Relaxed structures from a DFT study of Co at the Σ11 (113)[1-10] symmetric tilt grain boundary in fcc Cu

They can include metastable forms and reference structures, such as a clean host or a free molecule. Learned potentials proposed many of the starting structures, and made any amorphous part.

A slab (CoCu175, net moment 1.9 μB), relaxed in r2SCAN with the first 24 atoms held:
176
Lattice="5.0567 -8.3857 0 5.0567 8.3857 0 0 0 35.59" pbc="T T F"
Cu 3.157 -3.975 16.061
Cu 5.686 -3.975 16.061
Cu 1.893 0.218 16.061
Cu 4.422 0.218 16.061
Cu 6.95 0.218 16.061
Cu 9.479 0.218 16.061
Cu 3.157 4.411 16.061
Cu 5.686 4.411 16.061
Cu 5.686 -6.247 17.254
Cu 1.893 -2.054 17.254
Cu 4.422 -2.054 17.254
Cu 6.95 -2.054 17.254
Cu 3.158 2.139 17.254
Cu 5.686 2.139 17.254
Cu 8.214 2.139 17.254
Cu 4.422 6.332 17.254
Cu 3.157 -3.977 18.452
Cu 5.686 -3.977 18.452
Cu 1.893 0.216 18.452
Cu 4.422 0.216 18.452
Cu 6.95 0.216 18.452
Cu 9.479 0.216 18.452
Cu 3.157 4.409 18.452
Cu 5.686 4.409 18.452
Cu 4.446 -4.371 6.507
Cu 6.975 -4.371 6.506
Cu 0.654 -0.178 6.507
Cu 3.182 -0.178 6.506
Cu 5.711 -0.178 6.506
Cu 8.239 -0.178 6.507
Cu 4.446 4.014 6.507
Cu 6.975 4.015 6.507
Cu 4.447 -6.658 7.431
Cu 3.182 -2.465 7.431
Cu 5.711 -2.465 7.431
Cu 8.239 -2.465 7.431
Cu 1.918 1.728 7.43
Cu 4.446 1.728 7.431
Cu 6.975 1.728 7.431
Cu 5.711 5.92 7.431
Cu 3.18 -4.777 8.559
Cu 5.709 -4.777 8.559
Cu 1.916 -0.584 8.559
Cu 4.444 -0.584 8.559
Cu 6.973 -0.584 8.559
Cu 9.501 -0.584 8.559
Cu 3.18 3.609 8.559
Cu 5.709 3.609 8.559
Cu 5.706 -7.045 9.624
Cu 1.913 -2.852 9.624
Cu 4.442 -2.852 9.623
Cu 6.97 -2.852 9.624
Cu 3.178 1.341 9.623
Cu 5.706 1.341 9.624
Cu 8.234 1.341 9.624
Cu 4.442 5.534 9.623
Cu 4.438 -5.135 10.709
Cu 6.967 -5.135 10.709
Cu 0.646 -0.942 10.709
Cu 3.174 -0.942 10.709
Cu 5.703 -0.942 10.709
Cu 8.231 -0.942 10.709
Cu 4.438 3.251 10.709
Cu 6.967 3.251 10.709
Cu 3.169 -3.225 11.782
Cu 5.698 -3.225 11.782
Cu 1.905 0.968 11.782
Cu 4.433 0.968 11.781
Cu 6.962 0.968 11.782
Cu 9.49 0.968 11.782
Cu 3.169 5.16 11.782
Cu 5.698 5.161 11.782
Cu 5.694 -5.515 12.87
Cu 1.902 -1.323 12.87
Cu 4.43 -1.323 12.87
Cu 6.958 -1.323 12.87
Cu 3.166 2.87 12.87
Cu 5.694 2.87 12.87
Cu 8.222 2.87 12.87
Cu 4.43 7.063 12.87
Cu 4.426 -3.605 13.928
Cu 6.955 -3.605 13.928
Cu 0.634 0.588 13.928
Cu 3.162 0.588 13.928
Cu 5.691 0.588 13.928
Cu 8.219 0.588 13.928
Cu 4.426 4.781 13.928
Cu 6.955 4.781 13.928
Cu 4.425 -5.893 15.046
Cu 3.161 -1.7 15.046
Cu 5.689 -1.7 15.046
Cu 8.217 -1.7 15.046
Cu 1.896 2.493 15.046
Cu 4.425 2.493 15.046
Cu 6.953 2.493 15.046
Cu 5.689 6.686 15.046
Cu 4.425 -5.894 19.461
Cu 3.16 -1.702 19.461
Cu 5.689 -1.702 19.461
Cu 8.217 -1.702 19.461
Cu 1.896 2.491 19.461
Cu 4.425 2.491 19.461
Cu 6.953 2.491 19.461
Cu 5.689 6.684 19.461
Cu 4.428 -3.606 20.587
Cu 6.957 -3.606 20.587
Cu 0.636 0.587 20.587
Cu 3.164 0.587 20.587
Cu 5.693 0.587 20.586
Cu 8.221 0.587 20.586
Cu 4.428 4.78 20.587
Cu 6.957 4.78 20.587
Cu 5.695 -5.517 21.636
Cu 1.903 -1.325 21.634
Cu 4.431 -1.325 21.634
Cu 6.959 -1.325 21.634
Cu 3.166 2.868 21.636
Cu 5.695 2.868 21.634
Cu 8.223 2.868 21.634
Cu 4.431 7.061 21.634
Cu 3.17 -3.227 22.734
Cu 5.699 -3.227 22.734
Cu 1.905 0.966 22.733
Cu 4.434 0.966 22.733
Cu 6.962 0.965 22.733
Cu 9.49 0.966 22.733
Cu 3.169 5.158 22.735
Cu 5.697 5.159 22.734
Cu 4.437 -5.135 23.798
Cu 6.966 -5.136 23.802
Cu 0.645 -0.943 23.797
Cu 3.174 -0.943 23.797
Cu 5.701 -0.943 23.798
Cu 8.231 -0.942 23.798
Cu 6.966 3.25 23.796
Cu 4.438 3.251 23.798
Cu 5.706 -7.044 24.887
Cu 1.913 -2.851 24.886
Cu 4.442 -2.85 24.888
Cu 6.97 -2.85 24.888
Cu 3.178 1.341 24.887
Cu 5.707 1.342 24.886
Cu 8.233 1.342 24.886
Cu 4.441 5.536 24.888
Cu 3.179 -4.763 25.961
Cu 5.708 -4.762 25.966
Cu 1.917 -0.571 25.961
Cu 4.443 -0.568 25.965
Cu 6.974 -0.57 25.961
Cu 9.504 -0.568 25.965
Cu 3.182 3.623 25.965
Cu 5.711 3.623 25.961
Cu 4.446 -6.687 27.036
Cu 3.184 -2.496 27.034
Cu 5.712 -2.492 27.035
Cu 8.241 -2.492 27.035
Co 1.919 1.702 27.043
Cu 4.45 1.699 27.036
Cu 6.976 1.698 27.032
Cu 5.712 5.89 27.034
Cu 4.449 -4.378 28.157
Cu 6.978 -4.374 28.161
Cu 0.659 -0.185 28.16
Cu 3.183 -0.185 28.16
Cu 5.715 -0.184 28.158
Cu 8.241 -0.184 28.158
Cu 4.451 4.007 28.156
Cu 6.979 4.011 28.158
Cu 5.714 -6.283 29.094
Cu 1.921 -2.091 29.088
Cu 4.45 -2.091 29.087
Cu 6.978 -2.085 29.088
Cu 3.186 2.103 29.094
Cu 5.719 2.104 29.087
Cu 8.238 2.104 29.086
Cu 4.449 6.294 29.087

A slab (CoCu175, net moment 2 μB), relaxed in r2SCAN with the first 24 atoms held:
176
Lattice="5.0567 -8.3857 0 5.0567 8.3857 0 0 0 35.59" pbc="T T F"
Cu 3.157 -3.975 16.061
Cu 5.686 -3.975 16.061
Cu 1.893 0.218 16.061
Cu 4.422 0.218 16.061
Cu 6.95 0.218 16.061
Cu 9.479 0.218 16.061
Cu 3.157 4.411 16.061
Cu 5.686 4.411 16.061
Cu 5.686 -6.247 17.254
Cu 1.893 -2.054 17.254
Cu 4.422 -2.054 17.254
Cu 6.95 -2.054 17.254
Cu 3.158 2.139 17.254
Cu 5.686 2.139 17.254
Cu 8.214 2.139 17.254
Cu 4.422 6.332 17.254
Cu 3.157 -3.977 18.452
Cu 5.686 -3.977 18.452
Cu 1.893 0.216 18.452
Cu 4.422 0.216 18.452
Cu 6.95 0.216 18.452
Cu 9.479 0.216 18.452
Cu 3.157 4.409 18.452
Cu 5.686 4.409 18.452
Cu 4.454 -4.377 6.508
Cu 6.976 -4.352 6.497
Cu 0.649 -0.197 6.499
Cu 3.188 -0.197 6.499
Cu 5.714 -0.181 6.506
Cu 8.237 -0.182 6.506
Cu 4.441 4.01 6.509
Cu 6.976 4.011 6.507
Cu 4.447 -6.663 7.422
Cu 3.183 -2.474 7.436
Cu 5.709 -2.462 7.434
Cu 8.243 -2.462 7.434
Co 1.918 1.745 7.386
Cu 4.448 1.723 7.421
Cu 6.976 1.725 7.434
Cu 5.712 5.912 7.436
Cu 3.182 -4.78 8.56
Cu 5.71 -4.771 8.565
Cu 1.917 -0.582 8.559
Cu 4.444 -0.585 8.56
Cu 6.973 -0.584 8.56
Cu 9.503 -0.585 8.559
Cu 3.18 3.614 8.564
Cu 5.709 3.605 8.56
Cu 5.708 -7.044 9.612
Cu 1.914 -2.852 9.625
Cu 4.441 -2.851 9.628
Cu 6.971 -2.848 9.626
Cu 3.178 1.342 9.612
Cu 5.707 1.339 9.623
Cu 8.236 1.339 9.623
Cu 4.444 5.535 9.627
Cu 4.438 -5.135 10.711
Cu 6.968 -5.138 10.708
Cu 0.647 -0.941 10.71
Cu 3.174 -0.942 10.711
Cu 5.703 -0.941 10.71
Cu 8.232 -0.941 10.71
Cu 6.968 3.249 10.71
Cu 4.441 3.25 10.711
Cu 3.17 -3.226 11.783
Cu 5.699 -3.227 11.782
Cu 1.906 0.97 11.778
Cu 4.433 0.968 11.78
Cu 6.963 0.968 11.782
Cu 9.492 0.968 11.78
Cu 3.17 5.159 11.782
Cu 5.699 5.16 11.783
Cu 5.695 -5.515 12.871
Cu 1.902 -1.321 12.87
Cu 4.431 -1.323 12.87
Cu 6.959 -1.323 12.87
Cu 3.166 2.87 12.871
Cu 5.695 2.87 12.872
Cu 8.224 2.87 12.872
Cu 4.43 7.063 12.871
Cu 4.427 -3.605 13.929
Cu 6.955 -3.605 13.928
Cu 0.635 0.588 13.927
Cu 3.163 0.588 13.927
Cu 5.691 0.588 13.928
Cu 8.22 0.588 13.928
Cu 4.427 4.781 13.929
Cu 6.955 4.781 13.928
Cu 4.425 -5.893 15.046
Cu 3.161 -1.7 15.046
Cu 5.69 -1.7 15.046
Cu 8.217 -1.7 15.046
Cu 1.897 2.493 15.046
Cu 4.425 2.493 15.046
Cu 6.954 2.493 15.046
Cu 5.69 6.686 15.046
Cu 4.425 -5.894 19.461
Cu 3.161 -1.702 19.461
Cu 5.689 -1.702 19.461
Cu 8.217 -1.702 19.461
Cu 1.896 2.491 19.461
Cu 4.425 2.491 19.461
Cu 6.953 2.491 19.461
Cu 5.689 6.684 19.461
Cu 4.429 -3.605 20.587
Cu 6.957 -3.606 20.587
Cu 0.636 0.587 20.587
Cu 3.165 0.587 20.587
Cu 5.693 0.587 20.587
Cu 8.221 0.587 20.587
Cu 4.429 4.78 20.587
Cu 6.957 4.78 20.587
Cu 5.696 -5.517 21.634
Cu 1.903 -1.324 21.634
Cu 4.431 -1.324 21.634
Cu 6.96 -1.324 21.634
Cu 3.167 2.868 21.634
Cu 5.696 2.868 21.634
Cu 8.224 2.868 21.634
Cu 4.432 7.061 21.634
Cu 3.171 -3.226 22.734
Cu 5.699 -3.226 22.734
Cu 1.906 0.966 22.734
Cu 4.435 0.966 22.735
Cu 6.963 0.966 22.734
Cu 9.491 0.966 22.735
Cu 3.171 5.159 22.734
Cu 5.699 5.159 22.734
Cu 4.439 -5.135 23.798
Cu 6.967 -5.134 23.798
Cu 0.646 -0.942 23.798
Cu 3.175 -0.942 23.798
Cu 5.703 -0.942 23.798
Cu 8.232 -0.942 23.798
Cu 4.439 3.251 23.798
Cu 6.967 3.251 23.798
Cu 5.708 -7.043 24.887
Cu 1.915 -2.85 24.887
Cu 4.444 -2.85 24.887
Cu 6.972 -2.85 24.887
Cu 3.179 1.343 24.887
Cu 5.708 1.343 24.887
Cu 8.236 1.343 24.887
Cu 4.444 5.536 24.887
Cu 3.183 -4.762 25.962
Cu 5.712 -4.762 25.963
Cu 1.919 -0.569 25.963
Cu 4.447 -0.569 25.962
Cu 6.976 -0.569 25.963
Cu 9.504 -0.569 25.962
Cu 3.183 3.624 25.963
Cu 5.712 3.624 25.962
Cu 4.45 -6.686 27.034
Cu 3.186 -2.493 27.034
Cu 5.714 -2.493 27.034
Cu 8.243 -2.493 27.034
Cu 1.922 1.699 27.034
Cu 4.45 1.699 27.034
Cu 6.979 1.699 27.034
Cu 5.714 5.892 27.034
Cu 4.452 -4.375 28.158
Cu 6.981 -4.375 28.158
Cu 0.66 -0.182 28.158
Cu 3.188 -0.182 28.158
Cu 5.717 -0.182 28.158
Cu 8.245 -0.182 28.158
Cu 4.453 4.011 28.158
Cu 6.981 4.011 28.158
Cu 5.717 -6.28 29.085
Cu 1.924 -2.087 29.085
Cu 4.452 -2.087 29.085
Cu 6.981 -2.087 29.085
Cu 3.188 2.106 29.085
Cu 5.717 2.106 29.085
Cu 8.245 2.106 29.085
Cu 4.452 6.299 29.085

A slab (CoCu175, net moment 2 μB), relaxed in r2SCAN with the first 24 atoms held:
176
Lattice="5.0567 -8.3857 0 5.0567 8.3857 0 0 0 35.59" pbc="T T F"
Cu 3.157 -3.975 16.061
Cu 5.686 -3.975 16.061
Cu 1.893 0.218 16.061
Cu 4.422 0.218 16.061
Cu 6.95 0.218 16.061
Cu 9.479 0.218 16.061
Cu 3.157 4.411 16.061
Cu 5.686 4.411 16.061
Cu 5.686 -6.247 17.254
Cu 1.893 -2.054 17.254
Cu 4.422 -2.054 17.254
Cu 6.95 -2.054 17.254
Cu 3.158 2.139 17.254
Cu 5.686 2.139 17.254
Cu 8.214 2.139 17.254
Cu 4.422 6.332 17.254
Cu 3.157 -3.977 18.452
Cu 5.686 -3.977 18.452
Cu 1.893 0.216 18.452
Cu 4.422 0.216 18.452
Cu 6.95 0.216 18.452
Cu 9.479 0.216 18.452
Cu 3.157 4.409 18.452
Cu 5.686 4.409 18.452
Cu 4.448 -4.371 6.507
Cu 6.976 -4.371 6.507
Cu 0.655 -0.178 6.507
Cu 3.184 -0.178 6.507
Cu 5.712 -0.178 6.507
Cu 8.24 -0.178 6.507
Cu 4.448 4.015 6.507
Cu 6.976 4.015 6.507
Cu 4.448 -6.658 7.431
Cu 3.184 -2.465 7.431
Cu 5.712 -2.465 7.431
Cu 8.241 -2.465 7.431
Cu 1.92 1.728 7.431
Cu 4.448 1.728 7.431
Cu 6.976 1.728 7.431
Cu 5.712 5.921 7.431
Cu 3.182 -4.777 8.559
Cu 5.71 -4.777 8.559
Cu 1.917 -0.584 8.559
Cu 4.446 -0.584 8.559
Cu 6.974 -0.584 8.559
Cu 9.502 -0.584 8.559
Cu 3.182 3.609 8.559
Cu 5.71 3.609 8.559
Cu 5.707 -7.045 9.624
Cu 1.915 -2.852 9.624
Cu 4.443 -2.852 9.624
Cu 6.971 -2.852 9.624
Cu 3.179 1.341 9.624
Cu 5.707 1.341 9.624
Cu 8.236 1.341 9.624
Cu 4.443 5.534 9.624
Cu 4.439 -5.135 10.709
Cu 6.968 -5.135 10.709
Cu 0.647 -0.942 10.709
Cu 3.175 -0.942 10.709
Cu 5.704 -0.942 10.709
Cu 8.232 -0.942 10.709
Cu 4.439 3.251 10.709
Cu 6.968 3.251 10.709
Cu 3.17 -3.225 11.782
Cu 5.699 -3.225 11.782
Cu 1.906 0.968 11.782
Cu 4.434 0.968 11.782
Cu 6.963 0.968 11.782
Cu 9.491 0.968 11.782
Cu 3.17 5.161 11.782
Cu 5.699 5.161 11.782
Cu 5.695 -5.515 12.87
Cu 1.902 -1.323 12.87
Cu 4.431 -1.323 12.87
Cu 6.959 -1.323 12.87
Cu 3.166 2.87 12.87
Cu 5.695 2.87 12.87
Cu 8.223 2.87 12.87
Cu 4.43 7.063 12.87
Cu 4.427 -3.605 13.928
Cu 6.955 -3.605 13.928
Cu 0.634 0.588 13.928
Cu 3.163 0.588 13.928
Cu 5.691 0.588 13.928
Cu 8.219 0.588 13.928
Cu 4.427 4.781 13.928
Cu 6.955 4.781 13.928
Cu 4.425 -5.893 15.046
Cu 3.161 -1.7 15.046
Cu 5.689 -1.7 15.046
Cu 8.218 -1.7 15.046
Cu 1.897 2.493 15.046
Cu 4.425 2.493 15.046
Cu 6.953 2.493 15.046
Cu 5.689 6.686 15.046
Cu 4.425 -5.895 19.461
Cu 3.161 -1.701 19.461
Cu 5.689 -1.702 19.461
Cu 8.217 -1.702 19.461
Cu 1.897 2.491 19.461
Cu 4.425 2.491 19.461
Cu 6.953 2.491 19.461
Cu 5.689 6.684 19.461
Cu 4.429 -3.605 20.587
Cu 6.957 -3.605 20.587
Cu 0.636 0.587 20.588
Cu 3.165 0.587 20.587
Cu 5.693 0.587 20.587
Cu 8.221 0.587 20.587
Cu 4.429 4.78 20.587
Cu 6.957 4.78 20.587
Cu 5.696 -5.517 21.634
Cu 1.903 -1.324 21.635
Cu 4.432 -1.325 21.634
Cu 6.96 -1.325 21.635
Cu 3.167 2.868 21.635
Cu 5.695 2.869 21.634
Cu 8.224 2.868 21.635
Cu 4.431 7.061 21.635
Cu 3.171 -3.227 22.734
Cu 5.699 -3.227 22.735
Cu 1.906 0.966 22.734
Cu 4.434 0.966 22.733
Cu 6.963 0.966 22.733
Cu 9.491 0.966 22.734
Cu 3.17 5.159 22.734
Cu 5.699 5.16 22.734
Cu 4.439 -5.134 23.799
Cu 6.967 -5.134 23.798
Cu 0.646 -0.942 23.799
Cu 3.176 -0.942 23.797
Cu 5.703 -0.942 23.799
Cu 8.231 -0.941 23.798
Cu 4.439 3.251 23.798
Cu 6.966 3.251 23.797
Cu 5.707 -7.042 24.885
Cu 1.916 -2.85 24.887
Cu 4.444 -2.849 24.888
Cu 6.972 -2.85 24.887
Cu 3.179 1.343 24.888
Cu 5.706 1.342 24.885
Cu 8.235 1.343 24.887
Cu 4.443 5.535 24.887
Cu 3.18 -4.76 25.961
Cu 5.711 -4.762 25.965
Cu 1.921 -0.569 25.961
Cu 4.447 -0.569 25.965
Cu 6.977 -0.569 25.964
Cu 9.505 -0.568 25.963
Cu 3.183 3.623 25.961
Cu 5.711 3.622 25.964
Cu 4.448 -6.681 27.034
Cu 3.185 -2.491 27.034
Cu 5.715 -2.491 27.033
Cu 8.244 -2.492 27.033
Cu 1.916 1.7 27.037
Cu 4.448 1.698 27.034
Cu 6.975 1.698 27.032
Cu 5.716 5.891 27.031
Cu 4.453 -4.376 28.158
Cu 6.979 -4.377 28.155
Cu 0.664 -0.19 28.157
Cu 3.186 -0.179 28.164
Cu 5.719 -0.182 28.16
Cu 8.252 -0.179 28.162
Cu 4.451 4.014 28.158
Cu 6.982 4.011 28.161
Co 5.706 -6.302 29.127
Cu 1.926 -2.09 29.087
Cu 4.453 -2.088 29.086
Cu 6.984 -2.088 29.084
Cu 3.193 2.109 29.092
Cu 5.712 2.108 29.085
Cu 8.231 2.102 29.091
Cu 4.454 6.297 29.085
